Relaxed structures from a DFT study of these cases:
- atomic N on the Cu(111) surface; 2.0 N atoms/nm²
- subsurface interstitial N under the Cu(111) surface; 2.0 N atoms/nm²
- inward diffusion of N at the Cu(111) surface; 2.0 N atoms/nm²
- outward diffusion of N at the Cu(111) surface; 2.0 N atoms/nm²
- the transition state for diffusion of N into the Cu(111) surface; 2.0 N atoms/nm²

They can include metastable forms, forms that only their symmetry keeps from distorting, and reference structures, such as a clean host or a free molecule. Many lattices were held, and may come from another functional. Learned potentials proposed many of the starting structures, and made any amorphous part.

A slab (54 Cu and 1 N atoms), relaxed in rev-vdW-DF2 with the first 18 atoms held:
55
Lattice="7.6515 0 0 -3.8258 6.6264 0 0 0 23.9" pbc="T T F"
Cu 0 0 5.5
Cu 2.55 0 5.5
Cu 5.101 0 5.5
Cu -1.275 2.209 5.5
Cu 1.275 2.209 5.5
Cu 3.826 2.209 5.5
Cu -2.55 4.418 5.5
Cu 0 4.418 5.5
Cu 2.55 4.418 5.5
Cu 0 1.472 7.583
Cu 2.551 1.472 7.583
Cu 5.101 1.472 7.583
Cu -1.275 3.681 7.583
Cu 1.275 3.681 7.583
Cu 3.826 3.681 7.583
Cu -2.551 5.89 7.583
Cu 0 5.89 7.583
Cu 2.55 5.89 7.583
Cu 1.271 0.738 9.673
Cu 3.83 0.738 9.673
Cu 6.375 0.733 9.678
Cu 0.002 2.946 9.678
Cu 2.55 2.942 9.669
Cu 5.097 2.946 9.678
Cu -1.275 5.148 9.673
Cu 1.272 5.154 9.669
Cu 3.827 5.154 9.669
Cu 2.549 4.415 11.749
Cu 1.278 2.205 11.765
Cu 3.82 2.204 11.765
Cu 6.375 2.208 11.767
Cu -2.551 4.42 11.765
Cu -0.002 4.42 11.765
Cu -3.823 6.623 11.765
Cu -1.276 6.624 11.76
Cu 1.269 6.622 11.765
Cu 1.271 3.676 13.841
Cu 3.825 3.676 13.84
Cu 2.548 5.888 13.84
Cu 0.014 1.46 13.851
Cu 2.548 1.461 13.87
Cu 5.082 1.459 13.851
Cu -1.278 3.697 13.851
Cu -2.546 5.89 13.869
Cu -0.009 5.89 13.869
Cu 6.372 0.739 15.885
Cu -0.009 2.936 15.885
Cu 5.105 2.935 15.885
Cu 2.548 2.965 15.9
Cu 1.293 5.136 15.9
Cu 3.802 5.136 15.9
Cu 1.206 0.768 16.013
Cu 3.887 0.767 16.013
Cu -1.279 5.071 16.014
N -1.28 6.62 17.007

A slab (54 Cu and 1 N atoms), relaxed in rev-vdW-DF2 with the first 18 atoms held:
55
Lattice="7.6515 0 0 -3.8258 6.6264 0 0 0 23.9" pbc="T T F"
Cu 0 0 5.5
Cu 2.55 0 5.5
Cu 5.101 0 5.5
Cu -1.275 2.209 5.5
Cu 1.275 2.209 5.5
Cu 3.826 2.209 5.5
Cu -2.55 4.418 5.5
Cu 0 4.418 5.5
Cu 2.55 4.418 5.5
Cu 0 1.472 7.583
Cu 2.551 1.472 7.583
Cu 5.101 1.472 7.583
Cu -1.275 3.681 7.583
Cu 1.275 3.681 7.583
Cu 3.826 3.681 7.583
Cu -2.551 5.89 7.583
Cu 0 5.89 7.583
Cu 2.55 5.89 7.583
Cu 1.275 0.741 9.675
Cu 3.822 0.735 9.673
Cu 6.377 0.735 9.673
Cu -0.004 2.944 9.672
Cu 2.553 2.943 9.672
Cu 5.1 2.948 9.673
Cu -1.272 5.152 9.675
Cu 1.274 5.157 9.672
Cu 3.821 5.152 9.675
Cu 2.549 0 11.77
Cu 5.098 0 11.762
Cu 7.649 0.001 11.77
Cu 1.274 2.21 11.756
Cu 3.824 2.209 11.762
Cu 6.374 2.21 11.763
Cu -0.002 4.418 11.756
Cu 2.548 4.417 11.756
Cu 5.1 4.417 11.771
Cu 5.098 1.473 13.841
Cu 1.272 3.682 13.834
Cu 0.009 1.471 13.854
Cu 2.536 1.471 13.854
Cu -1.274 3.694 13.854
Cu 3.819 3.693 13.854
Cu -2.553 5.891 13.88
Cu -0.011 5.882 13.854
Cu 2.555 5.882 13.854
Cu 3.843 0.748 15.897
Cu 6.353 0.749 15.898
Cu 5.099 2.923 15.897
Cu 0.006 2.952 15.887
Cu 2.538 2.951 15.886
Cu 1.271 5.144 15.886
Cu 1.271 0.814 16.028
Cu -1.213 5.117 16.028
Cu 3.755 5.117 16.025
N -2.556 5.891 17.021

A slab (54 Cu and 1 N atoms), relaxed in rev-vdW-DF2 with the first 18 atoms held:
55
Lattice="7.6515 0 0 -3.8258 6.6264 0 0 0 23.9" pbc="T T F"
Cu 0 0 5.5
Cu 2.55 0 5.5
Cu 5.101 0 5.5
Cu -1.275 2.209 5.5
Cu 1.275 2.209 5.5
Cu 3.826 2.209 5.5
Cu -2.55 4.418 5.5
Cu 0 4.418 5.5
Cu 2.55 4.418 5.5
Cu 0 1.472 7.583
Cu 2.551 1.472 7.583
Cu 5.101 1.472 7.583
Cu -1.275 3.681 7.583
Cu 1.275 3.681 7.583
Cu 3.826 3.681 7.583
Cu -2.551 5.89 7.583
Cu 0 5.89 7.583
Cu 2.55 5.89 7.583
Cu 1.277 0.739 9.668
Cu 3.826 0.735 9.667
Cu 6.377 0.735 9.667
Cu 0.004 2.942 9.668
Cu 2.548 2.941 9.668
Cu 5.102 2.941 9.662
Cu -1.272 5.153 9.663
Cu 1.276 5.151 9.667
Cu 3.825 5.153 9.663
Cu 0.004 0 11.75
Cu 2.552 -0.001 11.75
Cu -1.27 2.206 11.749
Cu 3.825 2.206 11.749
Cu -2.547 4.414 11.731
Cu 2.551 4.411 11.75
Cu 1.278 2.206 11.766
Cu 0.005 4.411 11.75
Cu 1.277 6.623 11.754
Cu 5.106 1.453 13.835
Cu -1.233 3.654 13.814
Cu 3.795 3.654 13.814
Cu -2.546 5.926 13.813
Cu 0.018 5.891 13.836
Cu 2.543 5.891 13.836
Cu 0.001 1.465 13.852
Cu 2.561 1.464 13.852
Cu 1.281 3.681 13.853
N -2.544 4.411 15.141
Cu 3.846 0.721 15.947
Cu 6.371 0.721 15.946
Cu 1.283 0.763 15.927
Cu 0.041 2.917 15.929
Cu 2.526 2.917 15.928
Cu 1.282 5.16 15.948
Cu 5.109 2.762 16.038
Cu -1.116 5.232 16.039
Cu 3.68 5.232 16.039

A slab (54 Cu and 1 N atoms), relaxed in rev-vdW-DF2 with the first 18 atoms held:
55
Lattice="7.6515 0 0 -3.8258 6.6264 0 0 0 23.9" pbc="T T F"
Cu 0 0 5.5
Cu 2.55 0 5.5
Cu 5.101 0 5.5
Cu -1.275 2.209 5.5
Cu 1.275 2.209 5.5
Cu 3.826 2.209 5.5
Cu -2.55 4.418 5.5
Cu 0 4.418 5.5
Cu 2.55 4.418 5.5
Cu 0 1.472 7.583
Cu 2.551 1.472 7.583
Cu 5.101 1.472 7.583
Cu -1.275 3.681 7.583
Cu 1.275 3.681 7.583
Cu 3.826 3.681 7.583
Cu -2.551 5.89 7.583
Cu 0 5.89 7.583
Cu 2.55 5.89 7.583
Cu 1.271 0.734 9.662
Cu 3.82 0.736 9.67
Cu 6.369 0.731 9.664
Cu -0.003 2.941 9.664
Cu 2.547 2.942 9.665
Cu 5.097 2.943 9.668
Cu 1.273 5.146 9.673
Cu 3.823 5.148 9.665
Cu -1.275 5.15 9.669
Cu 2.539 0.001 11.748
Cu 1.27 2.205 11.746
Cu 6.362 2.198 11.738
Cu 1.252 6.611 11.748
Cu 3.811 6.617 11.735
Cu 3.813 2.218 11.76
Cu -2.55 4.417 11.759
Cu 0 4.406 11.757
Cu 2.556 4.402 11.772
Cu -0.02 1.465 13.803
Cu 2.546 1.485 13.843
Cu 5.058 1.453 13.805
Cu -1.26 3.632 13.811
Cu -2.584 5.926 13.811
Cu -0.07 5.861 13.846
Cu 2.503 5.884 13.817
Cu 1.28 3.662 13.86
Cu 3.879 3.695 13.884
Cu 6.308 0.782 15.808
N 4.429 3.827 15.837
Cu 3.758 0.646 15.915
Cu 1.272 0.794 15.876
Cu 0.03 2.911 15.917
Cu -1.491 4.997 15.896
Cu 1.137 5.14 15.887
Cu 2.619 2.968 15.963
Cu 3.61 5.443 16.054
Cu 5.3 2.57 16.812

A slab (54 Cu and 1 N atoms), relaxed in rev-vdW-DF2 with the first 18 atoms held:
55
Lattice="7.6515 0 0 -3.8258 6.6264 0 0 0 23.9" pbc="T T F"
Cu 0 0 5.5
Cu 2.55 0 5.5
Cu 5.101 0 5.5
Cu -1.275 2.209 5.5
Cu 1.275 2.209 5.5
Cu 3.826 2.209 5.5
Cu -2.55 4.418 5.5
Cu 0 4.418 5.5
Cu 2.55 4.418 5.5
Cu 0 1.472 7.583
Cu 2.551 1.472 7.583
Cu 5.101 1.472 7.583
Cu -1.275 3.681 7.583
Cu 1.275 3.681 7.583
Cu 3.826 3.681 7.583
Cu -2.551 5.89 7.583
Cu 0 5.89 7.583
Cu 2.55 5.89 7.583
Cu 1.273 0.739 9.662
Cu 3.827 0.735 9.668
Cu 6.376 0.738 9.664
Cu -0.001 2.95 9.664
Cu 2.553 2.948 9.665
Cu 5.098 2.947 9.667
Cu -1.279 5.155 9.669
Cu 1.278 5.155 9.672
Cu 3.824 5.156 9.665
Cu 2.54 0.002 11.747
Cu 7.649 0.001 11.747
Cu -1.277 2.219 11.738
Cu 1.274 2.22 11.736
Cu -0.002 4.436 11.748
Cu 3.823 2.202 11.759
Cu 2.564 4.413 11.771
Cu 5.084 4.417 11.759
Cu 1.28 6.623 11.756
Cu -0.005 1.485 13.803
Cu 2.5 1.474 13.811
Cu 5.148 1.47 13.808
Cu -1.284 3.716 13.807
Cu 1.255 3.714 13.817
Cu -2.566 5.88 13.842
Cu -0.015 5.952 13.844
Cu 3.839 3.621 13.88
Cu 2.565 5.883 13.858
Cu -0.073 2.971 15.809
N 4 3.055 15.828
Cu 1.222 0.7 15.874
Cu 6.417 0.717 15.913
Cu 3.849 0.987 15.895
Cu -1.239 5.241 15.916
Cu 1.212 5.268 15.887
Cu 3.834 5.066 15.959
Cu 2.193 2.98 16.055
Cu 5.524 2.956 16.807

A slab (54 Cu and 1 N atoms), relaxed in rev-vdW-DF2 with the first 18 atoms held:
55
Lattice="7.6515 0 0 -3.8258 6.6264 0 0 0 23.9" pbc="T T F"
Cu 0 0 5.5
Cu 2.55 0 5.5
Cu 5.101 0 5.5
Cu -1.275 2.209 5.5
Cu 1.275 2.209 5.5
Cu 3.826 2.209 5.5
Cu -2.55 4.418 5.5
Cu 0 4.418 5.5
Cu 2.55 4.418 5.5
Cu 0 1.472 7.583
Cu 2.551 1.472 7.583
Cu 5.101 1.472 7.583
Cu -1.275 3.681 7.583
Cu 1.275 3.681 7.583
Cu 3.826 3.681 7.583
Cu -2.551 5.89 7.583
Cu 0 5.89 7.583
Cu 2.55 5.89 7.583
Cu 0 2.945 9.643
Cu 1.277 0.729 9.665
Cu 3.826 0.737 9.674
Cu 6.374 0.729 9.665
Cu 2.559 2.949 9.665
Cu 5.093 2.949 9.665
Cu -1.281 5.159 9.665
Cu 1.281 5.159 9.665
Cu 3.826 5.154 9.678
Cu 1.351 2.164 11.708
Cu 6.301 2.164 11.709
Cu 0 4.502 11.709
Cu 2.555 0.001 11.78
Cu 5.096 0.001 11.779
Cu 3.826 2.204 11.779
Cu 2.57 4.429 11.78
Cu 5.082 4.429 11.78
Cu 3.826 6.605 11.78
N 0 2.942 12.851
Cu 2.571 1.46 13.907
Cu 5.081 1.46 13.907
Cu 3.826 3.678 13.901
Cu -2.549 5.889 13.902
Cu 0 5.911 13.907
Cu 2.549 5.889 13.902
Cu 0 1.388 13.994
Cu -1.347 3.719 13.992
Cu 1.347 3.719 13.992
Cu 1.286 0.731 16.009
Cu 3.826 0.734 15.984
Cu 6.366 0.731 16.009
Cu 2.558 2.936 16.009
Cu 5.094 2.936 16.009
Cu -1.273 5.162 16.008
Cu 1.273 5.162 16.008
Cu 3.826 5.151 15.961
Cu 0 2.944 16.078

A slab (54 Cu and 1 N atoms), relaxed in rev-vdW-DF2 with the first 18 atoms held:
55
Lattice="7.6515 0 0 -3.8258 6.6264 0 0 0 23.9" pbc="T T F"
Cu 0 0 5.5
Cu 2.55 0 5.5
Cu 5.101 0 5.5
Cu -1.275 2.209 5.5
Cu 1.275 2.209 5.5
Cu 3.826 2.209 5.5
Cu -2.55 4.418 5.5
Cu 0 4.418 5.5
Cu 2.55 4.418 5.5
Cu 0 1.472 7.583
Cu 2.551 1.472 7.583
Cu 5.101 1.472 7.583
Cu -1.275 3.681 7.583
Cu 1.275 3.681 7.583
Cu 3.826 3.681 7.583
Cu -2.551 5.89 7.583
Cu 0 5.89 7.583
Cu 2.55 5.89 7.583
Cu 1.275 0.74 9.664
Cu 3.825 0.737 9.659
Cu 6.375 0.741 9.664
Cu -0.001 2.947 9.67
Cu 2.549 2.946 9.668
Cu 5.101 2.947 9.668
Cu -1.275 5.155 9.665
Cu 1.275 5.155 9.664
Cu 3.825 5.156 9.671
Cu 2.548 0.004 11.737
Cu 5.102 0.004 11.736
Cu 3.824 2.205 11.743
Cu 0 4.419 11.746
Cu 2.552 4.417 11.748
Cu 5.098 4.419 11.75
Cu -0.001 0.017 11.761
Cu -1.276 2.212 11.762
Cu 1.271 2.21 11.761
Cu 2.55 1.469 13.827
Cu 5.093 1.464 13.825
Cu -1.275 3.703 13.829
Cu 1.275 3.695 13.828
Cu 3.828 3.657 13.831
Cu -2.552 5.889 13.822
Cu -0.001 5.895 13.804
Cu 2.549 5.883 13.817
Cu -0.008 1.512 13.873
N -0.055 1.83 15.824
Cu 3.813 0.729 15.877
Cu 2.554 2.946 15.904
Cu 5.13 2.934 15.902
Cu 3.831 5.088 15.869
Cu -1.276 5.182 15.878
Cu 1.265 5.164 15.863
Cu 1.359 0.634 15.978
Cu 6.255 0.584 15.991
Cu 0.016 3.379 16.736
